Relaxed surfaces of Ag14Te (P4/nmm)

Miller indices refer to the conventional cell with roughly a = 4.2 Å, c = 31.0 Å. A slab's termination, or an adsorbate's site, needn't be the most stable one. Unless it was free, the lattice is the bulk crystal's, which may come from another functional.

A (115) slab (112 Ag and 8 Te atoms), relaxed in r2SCAN+rVV10:
120
Lattice="5.8473 0 0 2.9236 34.5096 0 0 0 24.7651" pbc="T T F"
Te 1.467 9.525 7.316
Ag 4.385 22.17 7.318
Ag 7.308 22.172 7.315
Ag 4.392 9.647 7.705
Ag 2.92 19.764 7.667
Ag 5.848 19.764 7.667
Ag 2.926 33.149 7.725
Ag 5.851 33.149 7.725
Ag 4.384 17.359 8.09
Ag 7.307 17.353 8.093
Ag 4.388 30.739 8.067
Ag 7.311 30.739 8.07
Ag 2.916 7.154 8.228
Ag 5.867 7.154 8.228
Te 4.383 12.567 8.313
Ag 2.878 14.94 8.443
Ag 5.887 14.94 8.443
Ag 2.924 28.324 8.493
Ag 5.85 28.324 8.493
Ag 1.46 12.219 8.71
Ag 1.467 4.794 8.907
Ag 4.391 4.809 8.889
Ag 4.386 25.903 8.901
Ag 7.31 25.903 8.9
Ag 2.921 23.497 9.333
Ag 5.849 23.497 9.333
Ag 2.935 2.406 9.37
Ag 5.845 2.406 9.37
Ag 1.465 -0.002 9.727
Ag 7.313 34.504 9.736
Ag 4.384 21.004 9.845
Ag 7.308 20.993 9.841
Ag 1.469 8.559 10.24
Ag 2.929 31.996 10.246
Ag 5.846 31.996 10.246
Ag 2.927 18.535 10.252
Ag 5.84 18.535 10.252
Te 4.392 8.599 10.453
Ag 1.459 16.064 10.659
Ag 4.382 16.069 10.671
Ag 4.387 29.525 10.651
Ag 7.31 29.53 10.654
Ag 2.922 6.058 11.012
Ag 5.86 6.058 11.012
Ag 2.931 13.599 10.996
Ag 5.831 13.6 10.996
Ag 2.925 27.072 11.087
Ag 5.847 27.071 11.087
Te 1.456 11.137 11.486
Ag 4.379 11.208 11.539
Ag 4.385 24.626 11.528
Ag 7.309 24.632 11.528
Ag 1.466 3.605 11.552
Ag 4.39 3.628 11.555
Ag 2.925 1.134 11.941
Ag 5.853 1.134 11.942
Ag 2.92 22.191 11.967
Ag 5.848 22.191 11.967
Ag 4.383 19.719 12.405
Ag 7.307 19.712 12.396
Ag 4.388 33.207 12.37
Ag 7.311 33.2 12.36
Ag 2.918 17.276 12.824
Ag 5.846 17.276 12.824
Ag 2.927 30.728 12.798
Ag 5.847 30.728 12.798
Ag 4.392 7.202 13.226
Ag 1.457 14.804 13.213
Ag 4.381 14.782 13.21
Ag 4.386 28.288 13.237
Ag 7.31 28.294 13.237
Te 1.468 7.273 13.279
Ag 2.923 25.848 13.679
Ag 5.847 25.848 13.679
Ag 2.94 4.81 13.769
Ag 5.84 4.81 13.769
Ag 2.911 12.352 13.753
Ag 5.849 12.352 13.753
Ag 1.465 2.345 14.106
Ag 4.389 2.341 14.094
Ag 4.384 23.389 14.111
Ag 7.308 23.394 14.114
Te 4.379 9.81 14.312
Ag 1.454 9.851 14.525
Ag 2.918 20.924 14.519
Ag 5.848 20.924 14.519
Ag 2.92 34.385 14.513
Ag 5.855 34.385 14.513
Ag 4.387 31.927 14.924
Ag 7.311 31.916 14.92
Ag 4.382 18.415 15.029
Ag 7.306 18.412 15.038
Ag 2.926 16.003 15.395
Ag 5.836 16.003 15.395
Ag 2.926 29.422 15.432
Ag 5.846 29.422 15.432
Ag 1.457 13.616 15.858
Ag 4.38 13.6 15.876
Ag 4.385 27.016 15.866
Ag 7.309 27.017 15.864
Ag 1.464 6.191 16.055
Ag 2.884 3.47 16.322
Ag 5.892 3.47 16.322
Ag 2.923 24.595 16.272
Ag 5.845 24.595 16.272
Te 4.388 5.842 16.453
Ag 2.904 11.256 16.537
Ag 5.854 11.256 16.537
Ag 1.464 1.057 16.672
Ag 4.387 1.05 16.675
Ag 4.383 22.181 16.695
Ag 7.307 22.18 16.698
Ag 2.922 19.771 17.04
Ag 5.843 19.771 17.04
Ag 4.379 8.763 17.061
Ag 2.927 33.155 17.098
Ag 5.846 33.155 17.098
Te 1.457 8.885 17.449
Ag 7.31 30.749 17.447
Ag 4.386 30.748 17.45

A (112) slab (112 Ag and 8 Te atoms), relaxed in r2SCAN+rVV10 with the first 44 atoms held:
120
Lattice="5.8473 0 0 0 31.8027 0 0 0 25.8381" pbc="T T F"
Ag 0 10.687 10.809
Ag 2.924 10.687 10.809
Ag 1.462 4.534 11.145
Ag 4.385 4.537 11.145
Ag 1.462 20.129 11.087
Ag 4.385 20.119 11.085
Ag 0 30.19 11.482
Ag 2.924 30.19 11.482
Ag 1.462 24.043 11.82
Ag 4.385 24.041 11.819
Ag 1.462 8.449 11.877
Ag 4.385 8.459 11.879
Ag 0 2.307 12.215
Ag 2.924 2.307 12.215
Ag 0 17.89 12.156
Ag 2.924 17.89 12.156
Ag 4.385 12.487 12.632
Ag 1.462 27.963 12.553
Ag 4.385 27.96 12.552
Te 1.462 12.617 12.657
Ag 0 6.222 12.948
Ag 2.924 6.222 12.948
Ag 0 21.818 12.891
Ag 2.924 21.818 12.891
Te 4.385 15.423 13.181
Ag 1.462 15.553 13.206
Ag 1.462 0.08 13.286
Ag 4.385 0.077 13.285
Ag 0 25.733 13.623
Ag 2.924 25.733 13.623
Ag 0 10.15 13.682
Ag 2.924 10.15 13.682
Ag 1.462 3.999 14.019
Ag 4.385 3.996 14.019
Ag 1.462 19.581 13.959
Ag 4.385 19.591 13.961
Ag 0 29.653 14.356
Ag 2.924 29.653 14.356
Ag 1.462 23.503 14.693
Ag 4.385 23.506 14.693
Ag 1.462 7.921 14.753
Ag 4.385 7.911 14.751
Ag 0 17.353 15.03
Ag 2.924 17.353 15.03
Te 4.385 18.575 6.651
Ag 1.462 18.348 6.861
Ag 2.926 7.275 7.335
Ag 5.845 7.275 7.335
Ag 1.462 1.138 7.671
Ag 4.385 1.14 7.68
Ag 0 26.78 8.016
Ag 2.924 26.78 8.016
Ag 0.042 11.208 8.075
Ag 2.882 11.208 8.075
Ag 1.462 5.045 8.266
Ag 4.385 5.039 8.264
Ag 1.462 20.737 8.33
Ag 4.385 20.799 8.274
Ag 0.002 30.707 8.608
Ag 2.922 30.707 8.608
Ag 1.462 24.546 8.943
Ag 4.385 24.53 8.926
Ag 1.462 8.997 8.986
Ag 4.385 8.987 9.016
Te 4.385 13.347 9.144
Ag 2.96 18.413 9.247
Ag 5.811 18.413 9.247
Ag 0.003 2.877 9.329
Ag 2.921 2.877 9.329
Ag 1.462 13.11 9.737
Ag 1.462 28.528 9.667
Ag 4.385 28.532 9.662
Te 1.462 16.088 10.017
Ag 2.926 22.391 10.028
Ag 5.845 22.391 10.028
Ag 0 6.751 10.108
Ag 2.924 6.751 10.108
Ag 4.385 16.098 10.255
Ag 1.462 0.615 10.438
Ag 4.385 0.618 10.443
Ag 2.927 26.269 10.776
Ag 5.844 26.269 10.776
Ag 0.003 1.771 15.062
Ag 2.92 1.771 15.062
Ag 1.462 27.422 15.396
Ag 4.385 27.425 15.4
Ag 1.462 11.941 15.584
Ag 0 21.289 15.73
Ag 2.924 21.289 15.73
Ag 0.003 5.649 15.81
Ag 2.921 5.649 15.81
Te 4.385 11.952 15.821
Ag 4.385 14.93 16.101
Ag 1.462 31.311 16.176
Ag 4.385 31.315 16.171
Ag 2.926 25.163 16.509
Ag 5.845 25.163 16.509
Ag 0.036 9.627 16.591
Ag 2.887 9.627 16.591
Te 1.462 14.693 16.694
Ag 1.462 19.053 16.822
Ag 1.462 3.51 16.912
Ag 4.385 3.494 16.895
Ag 4.385 19.043 16.852
Ag 2.925 29.135 17.23
Ag 5.846 29.135 17.23
Ag 4.385 7.302 17.508
Ag 1.462 7.241 17.565
Ag 1.462 23.001 17.574
Ag 4.385 22.995 17.572
Ag 0 1.259 17.822
Ag 2.924 1.259 17.822
Ag 2.965 16.832 17.763
Ag 5.806 16.832 17.763
Ag 1.462 26.9 18.158
Ag 4.385 26.902 18.167
Ag 0.002 20.765 18.503
Ag 2.922 20.765 18.503
Ag 4.385 9.691 18.977
Te 1.462 9.465 19.187

A (116) slab (140 Ag and 10 Te atoms), relaxed in r2SCAN+rVV10 with the first 58 atoms held:
150
Lattice="5.8473 0 0 0 35.846 0 0 0 26.9964" pbc="T T F"
Ag 1.462 27.668 11.247
Ag 4.385 27.67 11.248
Ag 1.462 10.124 11.46
Te 4.385 10.24 11.525
Ag 0 25.215 11.547
Ag 2.924 25.215 11.547
Ag 0 7.574 11.705
Ag 2.924 7.574 11.705
Ag 1.462 22.762 11.847
Ag 4.385 22.76 11.845
Ag 1.462 5.111 11.999
Ag 4.385 5.12 12.004
Ag 0 20.311 12.147
Ag 2.924 20.311 12.147
Ag 0 2.659 12.299
Ag 2.924 2.659 12.299
Ag 1.462 17.849 12.442
Ag 4.385 17.858 12.447
Ag 1.462 0.21 12.601
Ag 4.385 0.207 12.6
Ag 0 15.395 12.742
Ag 2.924 15.395 12.742
Te 1.462 12.729 12.922
Ag 0 33.6 12.9
Ag 2.924 33.6 12.9
Ag 4.385 12.845 12.987
Ag 1.462 31.145 13.198
Ag 4.385 31.148 13.2
Ag 0 28.692 13.498
Ag 2.924 28.692 13.498
Ag 1.462 26.239 13.798
Ag 4.385 26.237 13.797
Ag 4.385 8.694 14.01
Te 1.462 8.809 14.075
Ag 0 23.785 14.097
Ag 2.924 23.785 14.097
Ag 0 6.143 14.255
Ag 2.924 6.143 14.255
Ag 1.462 21.329 14.395
Ag 4.385 21.331 14.396
Ag 4.385 3.68 14.549
Ag 1.462 3.69 14.554
Ag 0 18.88 14.697
Ag 2.924 18.88 14.697
Ag 0 1.228 14.849
Ag 2.924 1.228 14.849
Ag 1.462 16.428 14.997
Ag 4.385 16.418 14.992
Ag 1.462 34.623 15.15
Ag 4.385 34.625 15.151
Ag 0 13.965 15.291
Ag 2.924 13.965 15.291
Ag 0 32.17 15.449
Ag 2.924 32.17 15.449
Te 4.385 11.299 15.471
Ag 1.462 11.414 15.536
Ag 1.462 29.717 15.749
Ag 4.385 29.715 15.748
Ag 0 5.404 7.358
Ag 2.923 5.404 7.358
Te 1.462 16.02 7.475
Ag 1.462 20.801 7.498
Ag 4.385 20.755 7.518
Ag 1.462 2.97 7.568
Ag 4.385 2.965 7.564
Ag 2.933 18.395 7.623
Ag 5.838 18.395 7.623
Ag 0.002 0.527 7.853
Ag 2.922 0.527 7.853
Ag 4.385 15.977 7.893
Ag 1.462 33.93 8.141
Ag 4.385 33.93 8.146
Ag 2.924 31.497 8.436
Ag 5.847 31.497 8.436
Te 1.462 11.453 8.688
Ag 1.462 29.061 8.723
Ag 4.385 29.063 8.722
Ag 4.385 11.507 8.821
Ag 2.927 26.625 9.016
Ag 5.844 26.625 9.016
Ag 0.012 8.996 9.136
Ag 2.912 8.996 9.136
Ag 1.462 24.202 9.277
Ag 4.385 24.19 9.269
Ag 4.385 6.596 9.442
Ag 1.462 6.575 9.457
Ag 0 21.798 9.635
Ag 2.923 21.798 9.635
Ag 2.931 4.066 9.805
Ag 5.84 4.066 9.805
Ag 4.385 19.25 9.939
Ag 1.462 19.285 9.952
Ag 1.462 1.604 10.08
Ag 4.385 1.601 10.078
Te 4.385 14.154 10.127
Ag 1.462 14.139 10.225
Ag 0.04 16.762 10.199
Ag 2.883 16.762 10.199
Ag 0.001 34.998 10.377
Ag 2.922 34.998 10.377
Ag 1.462 32.549 10.675
Ag 4.385 32.547 10.674
Ag 0 30.106 10.967
Ag 2.923 30.106 10.967
Ag 0 27.279 16.029
Ag 2.923 27.279 16.029
Ag 1.462 24.836 16.321
Ag 4.385 24.838 16.322
Ag 0.001 22.387 16.619
Ag 2.922 22.387 16.619
Ag 0.04 4.777 16.797
Ag 2.883 4.777 16.797
Ag 1.462 7.4 16.772
Te 4.385 7.385 16.869
Ag 1.462 19.935 16.916
Ag 4.385 19.938 16.918
Ag 1.462 2.254 17.044
Ag 4.385 2.289 17.057
Ag 2.931 17.473 17.192
Ag 5.84 17.473 17.192
Ag 0 35.587 17.362
Ag 2.923 35.587 17.362
Ag 1.462 14.964 17.539
Ag 4.385 14.943 17.554
Ag 1.462 33.183 17.72
Ag 4.385 33.195 17.727
Ag 0.012 12.542 17.86
Ag 2.912 12.542 17.86
Ag 2.927 30.76 17.981
Ag 5.844 30.76 17.981
Ag 4.385 10.032 18.175
Te 1.462 10.086 18.308
Ag 1.462 28.324 18.273
Ag 4.385 28.322 18.274
Ag 2.924 25.887 18.561
Ag 5.847 25.887 18.561
Ag 1.462 23.455 18.855
Ag 4.385 23.455 18.85
Ag 4.385 5.561 19.103
Ag 0.002 21.012 19.143
Ag 2.922 21.012 19.143
Ag 2.933 3.144 19.373
Ag 5.838 3.144 19.373
Ag 1.462 18.569 19.428
Ag 4.385 18.574 19.432
Ag 1.462 0.737 19.498
Ag 4.385 0.784 19.479
Te 1.462 5.519 19.522
Ag 0 16.134 19.638
Ag 2.923 16.134 19.638

A (117) slab (140 Ag and 10 Te atoms), relaxed in r2SCAN+rVV10:
150
Lattice="5.8473 0 0 2.9236 37.3639 0 0 0 26.6303" pbc="T T F"
Te 7.305 18.868 7.191
Ag 4.387 28.453 7.549
Ag 2.921 30.893 7.514
Ag 5.846 30.907 7.516
Ag 4.384 33.349 7.509
Ag 7.306 33.35 7.51
Ag 2.923 35.755 7.547
Ag 4.383 18.732 7.61
Ag 2.943 21.193 7.587
Ag 5.823 21.193 7.585
Ag 4.384 23.577 7.644
Ag 7.308 23.599 7.64
Ag 2.928 26.014 7.595
Ag 5.841 26.012 7.598
Ag 7.305 28.45 7.553
Te 1.464 13.908 8.203
Ag 4.386 13.963 8.586
Ag 2.914 11.487 8.92
Ag 5.859 11.49 8.923
Ag 1.463 9.105 9.394
Ag 4.388 9.119 9.392
Ag 5.84 6.719 9.649
Ag 2.92 1.849 9.679
Ag 5.849 1.831 9.665
Ag 1.459 4.296 9.678
Ag 4.388 4.288 9.677
Ag 2.933 6.718 9.651
Te 4.383 16.679 9.669
Ag 5.846 34.301 9.738
Ag 4.397 36.763 9.683
Ag 7.292 36.768 9.674
Ag 7.3 31.746 9.842
Ag 4.392 31.754 9.843
Ag 2.92 34.245 9.816
Ag 1.459 16.377 9.908
Ag 2.863 19.237 9.948
Ag 5.908 19.231 9.947
Ag 4.383 26.765 9.925
Ag 7.31 26.779 9.926
Ag 2.927 29.261 9.873
Ag 5.843 29.254 9.874
Ag 4.385 21.761 9.962
Ag 7.306 21.784 9.988
Ag 2.918 24.286 9.971
Ag 5.851 24.286 9.97
Ag 1.467 12.737 11.033
Te 4.389 12.721 11.3
Ag 2.914 10.149 11.61
Ag 5.863 10.15 11.609
Ag 2.925 0.184 12.023
Ag 5.844 0.181 12.039
Ag 1.458 2.674 12.019
Ag 4.39 2.672 12.012
Ag 2.929 5.171 12.019
Ag 5.844 5.174 12.02
Ag 1.463 7.668 11.954
Ag 4.388 7.692 11.99
Ag 2.923 32.586 12.141
Ag 5.848 32.594 12.134
Ag 4.391 35.074 12.086
Ag 7.301 35.071 12.086
Ag 2.923 27.61 12.231
Ag 5.847 27.603 12.233
Ag 4.389 30.097 12.18
Ag 7.305 30.093 12.179
Ag 2.914 17.599 12.298
Ag 5.848 17.598 12.299
Ag 4.384 20.092 12.268
Ag 7.307 20.103 12.306
Ag 2.931 22.613 12.291
Ag 5.838 22.615 12.294
Ag 4.386 25.113 12.277
Ag 7.307 25.117 12.286
Te 1.457 15.093 12.653
Ag 4.38 15.169 12.717
Ag 4.391 10.985 13.913
Te 1.466 11.061 13.977
Ag 1.464 1.037 14.344
Ag 2.933 3.539 14.336
Ag 5.84 3.541 14.339
Ag 1.464 6.051 14.324
Ag 2.923 8.556 14.331
Ag 5.857 8.555 14.332
Ag 4.385 1.041 14.353
Ag 4.387 6.062 14.363
Ag 2.924 35.908 14.399
Ag 5.848 35.915 14.397
Ag 4.393 28.447 14.544
Ag 7.303 28.444 14.544
Ag 2.925 30.932 14.489
Ag 5.847 30.924 14.496
Ag 4.389 33.425 14.451
Ag 7.306 33.421 14.45
Ag 4.383 18.462 14.641
Ag 2.927 20.981 14.611
Ag 5.842 20.983 14.612
Ag 4.381 23.483 14.618
Ag 7.313 23.48 14.612
Ag 2.927 25.973 14.592
Ag 5.846 25.971 14.608
Ag 1.46 18.486 14.676
Ag 2.908 16.004 15.021
Ag 5.857 16.005 15.021
Te 4.382 13.433 15.331
Ag 1.457 13.417 15.597
Ag 1.464 4.37 16.642
Ag 2.92 1.868 16.661
Ag 5.853 1.868 16.659
Ag 4.386 4.393 16.669
Ag 2.863 6.923 16.683
Ag 5.908 6.917 16.682
Ag 1.464 9.777 16.722
Ag 4.384 36.739 16.704
Ag 7.311 36.753 16.706
Ag 2.927 29.273 16.815
Ag 4.394 31.772 16.788
Ag 7.303 31.764 16.788
Ag 2.92 34.257 16.758
Ag 5.852 34.264 16.756
Ag 7.297 26.755 16.947
Ag 5.848 29.218 16.892
Te 4.388 9.475 16.961
Ag 2.93 19.436 16.981
Ag 5.838 19.437 16.98
Ag 4.383 21.866 16.953
Ag 7.311 21.858 16.952
Ag 2.922 24.324 16.966
Ag 5.851 24.306 16.951
Ag 4.402 26.75 16.956
Ag 1.46 17.049 17.236
Ag 4.383 17.035 17.238
Ag 2.912 14.664 17.707
Ag 5.857 14.667 17.71
Ag 4.385 12.191 18.045
Te 1.459 12.246 18.427
Ag 2.93 0.143 19.032
Ag 5.843 0.14 19.035
Ag 1.463 2.555 18.991
Ag 4.387 2.577 18.986
Ag 2.948 4.961 19.046
Ag 5.828 4.961 19.043
Ag 4.388 7.422 19.02
Ag 2.924 27.763 19.084
Ag 4.388 30.168 19.12
Ag 7.311 30.169 19.122
Ag 2.927 32.626 19.116
Ag 5.848 32.611 19.114
Ag 4.389 35.068 19.077
Ag 7.308 35.065 19.082
Te 1.466 7.287 19.44
